Relaxed structures: P4/mmm TiAlN2(001) [rock salt (100)] on Fd-3m ZnCr2O4(100)

4 cells of TiAlN2(001) on 1 of ZnCr2O4(100), with [010] along [011]; the film is strained by +0.9% and −0.3% in the plane and +0.1% along its normal. The learned potential PET-MAD placed the film on the substrate, for up to three pairs of terminations. DFT then relaxed up to 6 Å on each side of the interface, with the rest of the substrate held and the rest of the film rigid, and the same atoms of each slab alone.

The interface (12 Al, 18 Cr, 24 N, 36 O, 12 Ti and 9 Zn atoms), relaxed in r2SCAN+rVV10:
111
Lattice="5.8641 0 0 -0.0701 5.8637 0 0 0 44.8" pbc="T T F"
O 0.386 0.128 6.59
O 2.293 2.94 6.986
Cr 1.266 1.533 7.06
Zn -0.014 4.917 8.066
Cr 2.898 3.001 8.794
O 4.161 1.53 8.919
O 1.526 1.418 8.998
O 4.214 4.498 9.023
Cr 2.959 0.134 9.236
O 1.581 4.51 9.15
Zn 5.731 1.479 10.077
O 2.897 3.095 10.96
Cr 1.427 4.387 11.117
Cr 4.345 4.372 11.117
O 2.903 5.741 11.114
O 5.818 3.069 11.209
O 5.789 5.723 11.207
Zn 2.915 1.546 12.158
O 1.291 4.415 13.1
O 4.468 4.38 13.1
Cr 0 0 13.199
Cr -0.035 2.932 13.199
O 4.503 1.449 13.299
O 1.326 1.483 13.299
Zn 2.88 4.398 14.242
O 5.845 0.122 15.186
O -0.016 2.809 15.186
Cr 1.448 1.466 15.285
Cr 4.381 1.466 15.285
O 2.913 0.122 15.384
O 2.916 2.809 15.384
Zn -0.052 4.398 16.328
O 1.571 1.449 17.271
O 4.258 1.483 17.271
Cr 2.932 0 17.37
Cr 2.897 2.932 17.37
O 1.536 4.38 17.47
O 4.223 4.415 17.47
Zn -0.018 1.466 18.413
O 2.878 3.054 19.357
O 2.881 5.741 19.357
Cr 1.413 4.398 19.456
Cr 4.346 4.398 19.456
O 5.81 3.054 19.555
O -0.051 5.741 19.555
Zn 2.86 1.465 20.493
O 1.257 4.412 21.427
O 4.474 4.376 21.421
Cr 5.851 0.007 21.557
O 4.469 1.44 21.635
Cr 5.818 2.917 21.56
O 1.315 1.476 21.681
Zn 2.87 4.398 22.457
O 5.772 0.143 23.521
O 5.779 2.784 23.517
Cr 4.286 1.47 23.554
Cr 1.401 1.457 23.712
O 2.872 2.822 23.731
O 2.876 0.093 23.762
Zn 0.182 4.403 24.758
Cr 2.628 4.385 25.031
O 1.321 1.482 25.626
O 4.402 4.382 25.74
Ti 1.354 1.47 27.35
Ti 4.267 4.399 27.526
Ti 1.318 4.405 27.58
N 2.853 0.014 27.808
N 5.785 0.013 27.845
N 2.816 2.924 27.808
N 5.75 2.924 27.843
Ti 4.3 1.466 27.866
Al 2.784 2.949 29.783
Al 5.786 2.943 29.796
N 1.344 4.398 29.847
Al 5.752 5.847 29.795
Al 2.751 5.852 29.787
N 1.375 1.466 29.888
N 4.296 1.467 29.853
N 4.264 4.398 29.866
Ti 1.374 1.465 31.919
Ti 4.301 1.465 31.917
N 5.753 2.932 31.947
Ti 1.338 4.397 31.933
Ti 4.266 4.396 31.909
N 5.718 5.861 31.949
N 2.819 2.933 31.955
N 2.785 5.861 31.953
N 1.372 1.465 34.024
N 4.304 1.465 34.024
Al 2.821 2.931 34.024
Al 5.753 2.931 34.024
N 1.337 4.397 34.024
N 4.269 4.397 34.024
Al 2.786 5.863 34.024
Al 5.718 5.863 34.024
Ti 1.372 1.465 36.105
Ti 4.304 1.465 36.105
N 2.82 2.931 36.098
N 5.752 2.931 36.098
Ti 1.337 4.397 36.105
Ti 4.269 4.397 36.105
N 2.785 5.862 36.098
N 5.717 5.862 36.098
Al 2.855 0.001 38.171
Al 5.787 0.001 38.171
Al 2.82 2.933 38.171
Al 5.752 2.933 38.171
N 1.367 1.466 38.258
N 4.299 1.466 38.258
N 1.332 4.397 38.258
N 4.264 4.397 38.258

The strained slab of P4/mmm TiAlN2(001) [rock salt (100)] alone (12 Al, 24 N and 12 Ti atoms), relaxed in r2SCAN+rVV10:
48
Lattice="5.8641 0 0 -0.0701 5.8637 0 0 0 24" pbc="T T F"
N 2.823 2.926 6.748
N 5.755 2.926 6.748
N 2.788 5.858 6.748
N 5.72 5.858 6.748
Ti 1.375 1.46 6.795
Ti 4.307 1.46 6.795
Ti 1.339 4.392 6.795
Ti 4.271 4.392 6.795
N 1.375 1.46 8.81
N 4.307 1.46 8.81
Al 2.824 2.926 8.82
Al 5.756 2.926 8.82
N 1.34 4.392 8.81
N 4.272 4.392 8.81
Al 2.788 5.858 8.82
Al 5.721 5.858 8.82
Ti 1.376 1.46 10.904
Ti 4.308 1.46 10.904
N 2.824 2.926 10.895
N 5.756 2.926 10.895
Ti 1.34 4.392 10.904
Ti 4.272 4.392 10.904
N 2.789 5.858 10.895
N 5.721 5.858 10.895
N 1.376 1.46 12.986
N 4.308 1.46 12.986
Al 2.824 2.926 12.986
Al 5.756 2.926 12.986
N 1.341 4.392 12.986
N 4.273 4.392 12.986
Al 2.789 5.858 12.986
Al 5.721 5.858 12.986
Ti 1.376 1.46 15.066
Ti 4.308 1.46 15.066
N 2.824 2.926 15.06
N 5.756 2.926 15.06
Ti 1.341 4.392 15.066
Ti 4.273 4.392 15.066
N 2.789 5.857 15.06
N 5.721 5.857 15.06
Al 2.824 2.928 17.133
Al 5.756 2.928 17.133
Al 2.789 5.86 17.133
Al 5.721 5.86 17.133
N 1.371 1.461 17.22
N 4.303 1.461 17.22
N 1.336 4.392 17.22
N 4.268 4.392 17.22

The interface (12 Al, 18 Cr, 24 N, 36 O, 12 Ti and 9 Zn atoms), relaxed in r2SCAN+rVV10:
111
Lattice="5.8641 0 0 -0.0701 5.8637 0 0 0 44.8" pbc="T T F"
O 0.386 0.128 6.608
O 2.293 2.94 7.005
Cr 1.266 1.533 7.078
Zn -0.014 4.917 8.085
Cr 2.898 3.001 8.813
O 4.161 1.53 8.938
O 1.526 1.418 9.016
O 4.214 4.498 9.041
O 1.581 4.51 9.169
Cr 2.959 0.134 9.254
Zn 5.731 1.479 10.096
O 2.897 3.095 10.978
Cr 1.427 4.387 11.135
Cr 4.345 4.372 11.136
O 2.903 5.741 11.133
O 5.818 3.069 11.228
O 5.789 5.723 11.226
Zn 2.915 1.546 12.177
O 1.291 4.415 13.119
O 4.468 4.38 13.119
Cr 0 0 13.218
Cr -0.035 2.932 13.218
O 4.503 1.449 13.317
O 1.326 1.483 13.317
Zn 2.88 4.398 14.261
O 5.845 0.122 15.204
O -0.016 2.809 15.204
Cr 1.448 1.466 15.304
Cr 4.381 1.466 15.304
O 2.913 0.122 15.403
O 2.916 2.809 15.403
Zn -0.052 4.398 16.346
O 1.571 1.449 17.29
O 4.258 1.483 17.29
Cr 2.932 0 17.389
Cr 2.897 2.932 17.389
O 1.536 4.38 17.488
O 4.223 4.415 17.488
Zn -0.018 1.466 18.432
O 2.878 3.054 19.375
O 2.881 5.741 19.375
Cr 1.413 4.398 19.475
Cr 4.346 4.398 19.475
O 5.81 3.054 19.574
O -0.051 5.741 19.574
Zn 2.88 1.465 20.518
O 4.473 4.378 21.447
O 1.291 4.413 21.454
O 4.511 1.45 21.633
Cr -0.027 2.936 21.567
Cr -0.061 5.848 21.562
O 1.31 1.475 21.664
Zn 2.892 4.471 22.61
Cr 4.312 1.433 23.527
O 5.812 2.797 23.529
O 5.811 0.11 23.559
O 2.909 0.202 23.659
Cr 1.425 1.444 23.675
O 2.884 2.821 23.685
Zn 0.046 4.357 24.73
O 1.437 1.698 25.612
Cr 2.645 3.229 25.558
O 4.216 4.32 25.7
Al 1.252 1.509 27.328
Al 1.188 4.52 27.394
Al 4.201 4.572 27.427
N 2.801 0.124 27.745
N 5.71 0.105 27.712
N 2.776 3.021 27.662
Al 4.252 1.561 27.788
N 5.696 2.971 27.773
Ti 2.76 0.079 29.724
Ti 2.727 3.046 29.717
Ti 5.717 3.039 29.724
Ti 5.751 0.076 29.778
N 4.237 1.561 29.818
N 1.311 1.558 29.918
N 1.271 4.492 29.855
N 4.204 4.492 29.879
N 2.796 0.093 31.924
N 5.719 0.093 31.922
Al 1.313 1.562 31.895
Al 4.236 1.564 31.871
N 2.761 3.027 31.909
N 5.685 3.024 31.926
Al 1.277 4.486 31.904
Al 4.202 4.488 31.883
Ti 2.793 0.092 34.005
Ti 5.725 0.092 34.005
N 1.31 1.558 34.005
N 4.242 1.558 34.005
Ti 2.758 3.024 34.005
Ti 5.69 3.024 34.005
N 1.275 4.489 34.005
N 4.207 4.489 34.005
N 2.792 0.092 36.08
N 5.724 0.092 36.08
Al 1.31 1.557 36.08
Al 4.242 1.557 36.08
N 2.757 3.024 36.08
N 5.689 3.024 36.08
Al 1.275 4.489 36.08
Al 4.207 4.489 36.08
Ti 2.788 0.09 38.083
Ti 5.72 0.09 38.083
N 1.304 1.557 38.131
N 4.236 1.557 38.131
Ti 2.753 3.022 38.083
Ti 5.685 3.022 38.083
N 1.269 4.489 38.131
N 4.201 4.489 38.131

The strained slab of P4/mmm TiAlN2(001) [rock salt (100)] alone (12 Al, 24 N and 12 Ti atoms), relaxed in r2SCAN+rVV10:
48
Lattice="5.8641 0 0 -0.0701 5.8637 0 0 0 24" pbc="T T F"
N 2.837 0.055 6.747
N 5.769 0.055 6.747
N 2.802 2.987 6.747
N 5.734 2.987 6.747
Al 1.353 1.521 6.856
Al 4.285 1.521 6.856
Al 1.318 4.453 6.856
Al 4.25 4.453 6.856
Ti 2.837 0.055 8.905
Ti 5.769 0.055 8.905
N 1.353 1.521 8.902
N 4.285 1.521 8.902
Ti 2.802 2.987 8.905
Ti 5.734 2.987 8.905
N 1.318 4.453 8.902
N 4.25 4.453 8.902
N 2.837 0.055 11.002
N 5.769 0.055 11.002
Al 1.353 1.521 10.998
Al 4.285 1.521 10.998
N 2.802 2.987 11.002
N 5.734 2.987 11.002
Al 1.318 4.453 10.998
Al 4.25 4.453 10.998
Ti 2.837 0.055 13.091
Ti 5.769 0.055 13.091
N 1.353 1.521 13.091
N 4.285 1.521 13.091
Ti 2.802 2.987 13.091
Ti 5.734 2.987 13.091
N 1.319 4.452 13.091
N 4.25 4.452 13.091
N 2.836 0.055 15.166
N 5.768 0.055 15.166
Al 1.354 1.52 15.166
Al 4.286 1.52 15.166
N 2.801 2.987 15.166
N 5.733 2.987 15.166
Al 1.319 4.452 15.166
Al 4.251 4.452 15.166
Ti 2.832 0.053 17.169
Ti 5.764 0.053 17.169
N 1.348 1.52 17.217
N 4.28 1.52 17.217
Ti 2.797 2.985 17.169
Ti 5.729 2.985 17.169
N 1.313 4.452 17.217
N 4.245 4.452 17.217
